Relaxed structures from a DFT study of the bcc Mo(110) / CsCl-type OsAl(110) junction

They can include metastable forms and reference structures, such as a clean host or a free molecule. Learned potentials proposed many of the starting structures, and made any amorphous part.

The stack (10 Al, 20 Mo and 10 Os atoms), relaxed in r2SCAN under constraints:
40
Lattice="5.3247 0 0 -1.7749 5.0201 0 0 0 33" pbc="T T F"
Mo 0.887 1.255 6.5
Mo 3.55 1.255 6.5
Mo 0 3.765 6.5
Mo 2.662 3.765 6.5
Mo 0 0 8.777
Mo 2.662 0 8.777
Mo -0.887 2.51 8.777
Mo 1.775 2.51 8.777
Mo 3.55 1.253 11.033
Mo 0 3.763 11.033
Mo 0.888 1.253 11.074
Mo 2.663 3.763 11.074
Mo 1.776 2.507 13.303
Mo -1.774 5.017 13.303
Mo -0.887 2.507 13.354
Mo 0.888 5.017 13.354
Mo 3.551 1.25 15.548
Mo 0.001 3.76 15.548
Mo 0.889 1.25 15.661
Mo 2.664 3.76 15.661
Os 1.777 2.504 17.765
Os -1.772 5.014 17.765
Al -0.885 2.504 17.854
Al 0.89 5.014 17.854
Al 0.891 1.248 19.949
Os 3.553 1.248 19.894
Os 0.003 3.758 19.894
Al 2.666 3.758 19.949
Al -0.883 2.502 21.981
Os 1.779 2.502 22.024
Os -1.771 5.012 22.024
Al 0.891 5.012 21.981
Al 0.892 1.246 24.068
Os 3.555 1.246 24.068
Os 0.005 3.756 24.068
Al 2.667 3.756 24.068
Al -0.882 2.501 26.152
Os 1.78 2.501 26.152
Os -1.77 5.011 26.152
Al 0.892 5.011 26.152

One of the parted halves (10 Al and 10 Os atoms), relaxed in r2SCAN with the first 8 atoms held:
20
Lattice="5.3247 0 0 -1.7749 5.0201 0 0 0 33" pbc="T T F"
Al 0.892 1.246 24.068
Os 3.555 1.246 24.068
Os 0.005 3.756 24.068
Al 2.667 3.756 24.068
Al -0.882 2.501 26.152
Os 1.78 2.501 26.152
Os -1.77 5.011 26.152
Al 0.892 5.011 26.152
Al 2.5 0.108 17.777
Al -0.717 2.385 17.778
Os 1.906 2.681 17.913
Os 3.427 4.832 17.913
Al 0.893 1.245 19.913
Os 3.557 1.244 19.881
Os 0.007 3.755 19.88
Al 2.67 3.754 20.041
Al -0.88 2.5 21.978
Os 1.775 2.49 22.016
Os -1.761 5.02 22.016
Al 0.894 5.01 21.978

One of the parted halves (10 Al and 10 Os atoms, net moment 1.7 μB), relaxed in r2SCAN with the first 8 atoms held:
20
Lattice="5.3247 0 0 -1.7749 5.0201 0 0 0 33" pbc="T T F"
Al 0.892 1.246 24.068
Os 3.555 1.246 24.068
Os 0.005 3.756 24.068
Al 2.667 3.756 24.068
Al -0.882 2.501 26.152
Os 1.78 2.501 26.152
Os -1.77 5.011 26.152
Al 0.892 5.011 26.152
Al 2.5 0.108 17.765
Al -0.71 2.379 17.765
Os 1.911 2.682 17.916
Os 3.428 4.827 17.916
Al 0.889 1.248 19.915
Os 3.551 1.249 19.869
Os 0.001 3.758 19.869
Al 2.662 3.76 20.052
Os 0.012 0.002 22.019
Al -0.883 2.501 21.974
Os 1.772 2.491 22.019
Al 0.892 5.012 21.974
